Relaxed point defects in TmVO4 (I41/a)

Each is one defect in a periodic cell, named by the atoms that it adds and removes. Nearby atoms may have rearranged, and its site needn't be the most stable one. Unless it was free, the lattice is the bulk crystal's, which may come from another functional.

V in place of one O atom (O39Tm10V11, charge +5, atomic moments summing to 1.9 μB), loosely relaxed in r2SCAN:
60
Lattice="7.4567 2.4856 -5.4953 -2.4856 7.4567 -5.4953 7.4567 2.4856 5.4953" pbc="T T T"
O 5.775 9.896 -8.607
O 6.63 7.666 -7.75
O 8.189 9.986 -7.683
Tm 4.821 8.626 -6.929
O 6.34 5.511 -6.223
O 3.806 6.873 -5.936
O 8.772 6.918 -5.924
O 6.269 10.178 -5.825
O 6.198 3.034 -4.977
O 3.695 4.464 -4.969
V 7.384 5.982 -4.989
O 1.199 7.983 -4.96
O 3.84 9.325 -4.972
O 8.645 4.571 -4.893
O 8.806 9.378 -4.839
O 6.452 7.627 -4.656
V 7.151 9.223 -4.59
Tm 10.277 6.157 -4.15
V 2.47 3.615 -4.121
Tm -0.009 6.274 -4.117
V 2.494 8.686 -4.085
Tm 9.963 11.195 -4.082
V 7.378 3.62 -3.935
Tm 4.689 6.284 -3.946
O 6.69 5.267 -3.364
O 3.287 2.428 -3.211
O 6.664 9.978 -3.197
O 11.607 9.97 -3.201
O 1.589 4.853 -3.115
O 3.117 7.421 -3.094
O 0.83 2.365 -2.404
O 5.859 2.645 -2.425
O 9.133 5.008 -2.299
O 10.506 7.414 -2.335
O 4.155 5.01 -2.23
O 5.713 7.456 -2.157
O 9.207 10.014 -2.184
V 0.333 3.946 -1.927
Tm 2.488 1.199 -1.35
V 4.971 3.752 -1.394
V 9.939 3.813 -1.361
Tm 12.407 6.26 -1.357
Tm 2.526 6.278 -1.254
V 4.965 8.742 -1.286
V 9.915 8.696 -1.335
Tm 7.393 6.224 -1.22
O 3.809 2.876 -0.483
O 6.264 4.449 -0.488
O 11.214 4.499 -0.47
O 8.615 7.946 -0.471
O 3.694 7.975 -0.378
O 6.216 9.531 -0.374
O 8.726 5.293 0.411
O 3.768 5.434 0.432
O 6.291 6.963 0.561
Tm 7.293 3.738 1.436
V 4.954 6.259 1.391
O 4.31 2.533 2.331
O 5.651 4.975 2.312
O 6.693 2.547 3.3

V in place of one O atom (O39Tm10V11, charge +7), loosely relaxed in r2SCAN:
60
Lattice="7.4567 2.4856 -5.4953 -2.4856 7.4567 -5.4953 7.4567 2.4856 5.4953" pbc="T T T"
O 5.713 9.911 -8.596
O 6.604 7.499 -7.826
O 8.177 9.913 -7.687
Tm 4.776 8.618 -6.894
O 6.335 5.479 -6.123
O 8.692 7.001 -5.983
O 3.781 6.886 -5.9
O 6.273 10.149 -5.816
O -1.387 7.304 -5.666
O 3.73 4.462 -5.024
O 8.744 4.754 -5.001
V 7.373 6.019 -4.981
O 1.201 7.968 -4.98
O 6.106 3.021 -4.924
O 3.836 9.339 -4.946
O 8.79 9.38 -4.831
O 6.5 7.597 -4.629
V 7.15 9.252 -4.549
V 7.615 3.416 -4.318
V 2.522 3.563 -4.227
Tm 10.337 6.186 -4.091
Tm 0.015 6.279 -4.145
V 2.498 8.663 -4.086
Tm 9.944 11.167 -4.025
Tm 4.678 6.235 -3.95
O 6.827 5.21 -3.518
O 3.245 2.434 -3.208
O 1.646 4.873 -3.174
O 6.663 10.043 -3.176
O 11.607 9.962 -3.181
O 3.145 7.413 -3.095
O 0.727 2.431 -2.371
O 5.724 2.489 -2.287
O 9.164 4.974 -2.296
O 10.492 7.405 -2.273
O 4.182 5 -2.246
O 9.173 9.972 -2.18
V 0.512 4.067 -2.058
O 5.745 7.521 -2.139
V 4.982 3.735 -1.374
V 9.946 3.771 -1.378
Tm 12.376 6.221 -1.355
Tm 2.558 1.261 -1.332
V 9.891 8.69 -1.3
V 4.963 8.755 -1.254
Tm 7.41 6.189 -1.238
Tm 2.588 6.334 -1.244
O 6.285 4.45 -0.497
O 3.78 2.926 -0.437
O 11.163 4.482 -0.412
O 8.579 7.931 -0.44
O 3.683 8.029 -0.384
O 8.692 5.287 0.417
O 3.744 5.491 0.448
O 6.254 7.023 0.517
Tm 7.254 3.736 1.418
V 4.962 6.267 1.404
O 5.584 4.92 2.293
O 4.296 2.457 2.385
O 6.719 2.533 3.323

V in place of one O atom (O39Tm10V11, charge +2, atomic moments summing to 0.7 μB), loosely relaxed in r2SCAN:
60
Lattice="7.4567 2.4856 -5.4953 -2.4856 7.4567 -5.4953 7.4567 2.4856 5.4953" pbc="T T T"
O 5.747 9.965 -8.619
O 6.625 7.636 -7.823
O 8.229 9.948 -7.716
Tm 4.931 8.619 -6.832
O 6.16 5.487 -6.059
O 8.717 7.013 -6.06
O 3.672 6.943 -5.931
O 6.35 10.158 -5.766
O 6.139 3.045 -4.954
O 3.656 4.446 -5.023
O 6.142 7.724 -4.961
O 1.178 7.982 -4.955
O 3.777 9.399 -4.983
O 8.918 9.442 -4.952
O 8.649 4.702 -4.927
V 7.434 6.36 -4.862
V 7.327 9.079 -4.41
V 2.436 3.636 -4.1
V 7.448 3.695 -4.057
Tm -0.012 6.245 -4.098
Tm 4.711 6.166 -4.076
Tm 10.21 6.18 -4.113
V 2.49 8.685 -4.084
Tm 9.981 11.207 -4.096
O 6.753 5.259 -3.341
O 3.28 2.429 -3.209
O 1.646 4.889 -3.187
O 3.186 7.399 -3.157
O 11.637 9.978 -3.191
O 6.66 9.93 -3.103
O 0.836 2.323 -2.324
O 5.785 2.522 -2.294
O 10.592 7.421 -2.318
O 9.165 9.976 -2.253
O 4.229 4.98 -2.243
O 9.179 4.96 -2.22
O 5.762 7.448 -2.209
V -0.016 3.727 -1.721
Tm 2.48 1.231 -1.354
V 9.879 8.692 -1.374
V 4.988 3.718 -1.346
V 9.961 3.726 -1.305
Tm 2.523 6.229 -1.317
Tm 7.41 6.169 -1.289
Tm 12.439 6.249 -1.329
V 5.01 8.724 -1.326
O 3.74 2.92 -0.455
O 6.3 4.432 -0.465
O 11.245 4.472 -0.466
O 8.569 7.943 -0.531
O 3.747 7.967 -0.424
O 6.182 9.574 -0.338
O 8.678 5.328 0.442
O 3.812 5.428 0.463
O 6.264 6.987 0.494
Tm 7.42 3.69 1.443
V 4.996 6.267 1.407
O 4.297 2.537 2.323
O 5.79 5.031 2.348
O 6.683 2.513 3.282

V in place of one O atom (O39Tm10V11, charge +4, atomic moments summing to 0.9 μB), loosely relaxed in r2SCAN:
60
Lattice="7.4567 2.4856 -5.4953 -2.4856 7.4567 -5.4953 7.4567 2.4856 5.4953" pbc="T T T"
O 5.797 9.964 -8.581
O 6.636 7.707 -7.706
O 8.219 10.001 -7.694
Tm 4.831 8.651 -6.943
O 6.272 5.504 -6.172
O 3.796 6.898 -5.944
O 8.827 6.94 -5.939
O 6.284 10.191 -5.831
O 6.163 3.01 -5
O 3.662 4.47 -4.978
V 7.466 6.002 -4.965
O 1.212 7.971 -4.958
O 3.856 9.335 -4.973
O 8.671 4.566 -4.914
O 8.818 9.376 -4.847
O 6.493 7.63 -4.629
V 7.162 9.231 -4.596
Tm 10.298 6.166 -4.169
V 2.434 3.633 -4.103
Tm -0.019 6.265 -4.078
V 2.514 8.675 -4.091
Tm 9.945 11.201 -4.096
V 7.347 3.632 -3.968
Tm 4.726 6.24 -3.992
O 6.67 5.23 -3.337
O 3.267 2.43 -3.211
O 6.671 9.982 -3.199
O 11.612 9.996 -3.218
O 1.563 4.83 -3.116
O 3.148 7.396 -3.126
O 0.818 2.339 -2.357
O 5.836 2.621 -2.432
O 10.52 7.441 -2.352
O 9.164 5.061 -2.301
O 4.155 4.999 -2.246
O 5.719 7.446 -2.157
O 9.199 10.011 -2.19
V 0.198 3.86 -1.783
V 4.976 3.746 -1.408
V 9.939 3.824 -1.389
Tm 2.474 1.207 -1.342
Tm 2.508 6.234 -1.291
Tm 12.413 6.268 -1.345
V 4.959 8.726 -1.286
V 9.908 8.703 -1.334
Tm 7.387 6.21 -1.226
O 3.822 2.871 -0.488
O 6.268 4.436 -0.493
O 11.203 4.497 -0.479
O 8.602 7.945 -0.486
O 3.68 7.956 -0.397
O 6.203 9.519 -0.366
O 8.7 5.296 0.417
O 3.793 5.437 0.421
O 6.289 6.968 0.559
V 4.957 6.271 1.392
Tm 7.306 3.751 1.45
O 4.326 2.533 2.319
O 5.672 4.999 2.323
O 6.691 2.531 3.294

V in place of one O atom (O39Tm10V11, charge +6, atomic moments summing to 0.9 μB), loosely relaxed in r2SCAN:
60
Lattice="7.4567 2.4856 -5.4953 -2.4856 7.4567 -5.4953 7.4567 2.4856 5.4953" pbc="T T T"
O 5.714 9.955 -8.58
O 6.596 7.639 -7.795
O 8.19 9.959 -7.696
Tm 4.78 8.619 -6.917
O 6.341 5.526 -6.187
O 8.705 7.012 -5.97
O 3.791 6.877 -5.911
O 6.275 10.157 -5.814
O -1.394 7.278 -5.66
O 6.099 3.018 -4.953
O 3.684 4.457 -4.994
O 8.753 4.725 -4.994
V 7.422 6.053 -5.011
O 1.203 7.978 -4.961
O 3.847 9.322 -4.952
O 8.797 9.372 -4.83
O 6.485 7.593 -4.609
V 7.152 9.235 -4.563
V 7.579 3.459 -4.284
V 2.46 3.606 -4.146
Tm 10.329 6.174 -4.103
Tm 0.015 6.266 -4.102
V 2.508 8.661 -4.079
Tm 9.929 11.182 -4.052
Tm 4.698 6.217 -3.961
O 6.833 5.175 -3.538
O 3.242 2.424 -3.214
O 6.676 9.995 -3.175
O 11.595 9.974 -3.21
O 1.582 4.839 -3.122
O 3.15 7.39 -3.107
O 0.793 2.352 -2.379
O 5.728 2.504 -2.312
O 9.187 5.012 -2.291
O 10.513 7.417 -2.292
O 4.192 4.997 -2.249
O 9.188 9.983 -2.176
O 5.752 7.508 -2.126
V 0.326 3.947 -1.972
V 4.981 3.731 -1.376
V 9.946 3.793 -1.366
Tm 2.538 1.25 -1.339
Tm 12.384 6.249 -1.348
Tm 2.547 6.273 -1.275
V 9.895 8.691 -1.305
Tm 7.414 6.184 -1.233
V 4.96 8.741 -1.239
O 3.775 2.918 -0.454
O 6.289 4.439 -0.493
O 11.203 4.477 -0.452
O 8.573 7.944 -0.454
O 3.673 7.99 -0.398
O 8.698 5.287 0.418
O 3.767 5.464 0.437
O 6.257 7.028 0.511
Tm 7.276 3.728 1.428
V 4.962 6.28 1.387
O 5.655 4.988 2.312
O 4.342 2.51 2.353
O 6.716 2.521 3.328
